Relaxed surfaces of Zr2Hf2Al3 (P6/mmm)

Miller indices refer to the conventional cell with roughly a = 5.4 Å, c = 5.5 Å. A slab's termination, or an adsorbate's site, needn't be the most stable one. Unless it was free, the lattice is the bulk crystal's, which may come from another functional.

A (10-12) slab (24 Al, 16 Hf and 16 Zr atoms), relaxed in r2SCAN:
56
Lattice="10.7633 0 0 0 10.784 0 0 0 24.3748" pbc="T T F"
Al 2.691 1.558 7.688
Zr 0.004 5.312 8.472
Zr 5.377 5.312 8.472
Hf 2.691 7.229 8.637
Hf 8.072 7.203 8.643
Hf 0.01 1.945 8.68
Hf 5.371 1.945 8.68
Al 1.353 10.194 8.687
Al 4.029 10.194 8.687
Al 6.766 10.172 8.807
Al 9.379 10.172 8.807
Zr 2.691 4.096 9.127
Zr 8.072 4.146 9.173
Al 5.383 8.103 9.788
Al 10.762 8.103 9.788
Zr 2.691 1.407 10.675
Zr 8.072 1.39 10.688
Hf 5.391 3.389 10.968
Hf 10.754 3.389 10.968
Al 1.349 6.106 11.007
Al 4.033 6.106 11.007
Al 6.726 6.106 11.021
Al 9.419 6.106 11.021
Hf 2.691 8.772 11.01
Hf 8.072 8.762 11.046
Zr 5.392 0.065 11.384
Zr 10.753 0.065 11.384
Al 2.691 4.085 12.18
Al 8.072 4.096 12.194
Zr 0.011 8.116 12.991
Zr 5.371 8.116 12.991
Hf 2.691 10.204 13.328
Al 1.344 2.075 13.354
Al 4.037 2.075 13.354
Al 6.731 2.075 13.367
Al 9.414 2.075 13.367
Hf 0.009 4.792 13.407
Hf 5.373 4.792 13.407
Hf 8.072 10.193 13.365
Zr 2.691 6.791 13.687
Zr 8.072 6.774 13.7
Al 0.002 0.078 14.587
Al 5.38 0.078 14.587
Zr 2.691 4.035 15.202
Zr 8.072 4.085 15.248
Al 1.385 8.793 15.567
Al 3.997 8.793 15.567
Hf 2.691 0.978 15.732
Hf 8.072 0.952 15.738
Hf 5.392 6.236 15.695
Hf 10.753 6.236 15.695
Al 6.735 8.771 15.688
Al 9.41 8.771 15.688
Zr 5.386 2.869 15.902
Zr 10.759 2.869 15.902
Al 8.072 6.623 16.687

A (10-12) slab with H added as an adsorbate (24 Al, 1 H, 16 Hf and 16 Zr atoms), relaxed in r2SCAN with the first 29 atoms held:
57
Lattice="10.7633 0 0 0 10.784 0 0 0 24.3748" pbc="T T F"
Al 2.691 1.558 6.438
Zr 0.004 5.312 7.222
Zr 5.377 5.312 7.222
Hf 0.01 1.945 7.43
Hf 5.371 1.945 7.43
Hf 2.691 7.229 7.387
Hf 8.072 7.203 7.393
Al 1.353 10.194 7.437
Al 4.029 10.194 7.437
Al 6.766 10.172 7.557
Al 9.379 10.172 7.557
Zr 2.691 4.096 7.877
Zr 8.072 4.146 7.923
Al 5.383 8.103 8.538
Al 10.762 8.103 8.538
Zr 2.691 1.407 9.425
Zr 8.072 1.39 9.438
Hf 5.391 3.389 9.718
Hf 10.754 3.389 9.718
Al 1.349 6.106 9.757
Al 4.033 6.106 9.757
Al 6.726 6.106 9.771
Al 9.419 6.106 9.771
Hf 2.691 8.772 9.76
Hf 8.072 8.762 9.796
Zr 5.392 0.065 10.134
Zr 10.753 0.065 10.134
Al 2.691 4.085 10.93
Al 8.072 4.096 10.944
Zr 0.014 8.128 11.733
Zr 5.379 8.113 11.74
Al 1.344 2.072 12.096
Al 4.036 2.079 12.111
Al 6.731 2.068 12.118
Al 9.418 2.078 12.125
Hf 2.692 10.202 12.076
Hf 8.092 10.186 12.12
Hf 0.006 4.811 12.153
Hf 5.378 4.787 12.153
Zr 2.696 6.789 12.437
Zr 8.067 6.78 12.434
Al 5.385 0.075 13.337
Al 0.004 0.074 13.36
Zr 2.642 4.051 13.988
Zr 8.051 4.072 13.994
Al 1.397 8.77 14.313
Al 4.009 8.787 14.322
Hf 5.439 6.238 14.424
Al 9.433 8.739 14.413
Al 6.766 8.773 14.437
Hf 2.684 0.976 14.468
Hf 8.054 0.951 14.504
Hf 0.085 6.169 14.531
Zr 0.036 2.899 14.642
Zr 5.381 2.859 14.656
Al 8.127 6.595 15.422
H 1.093 4.58 15.45
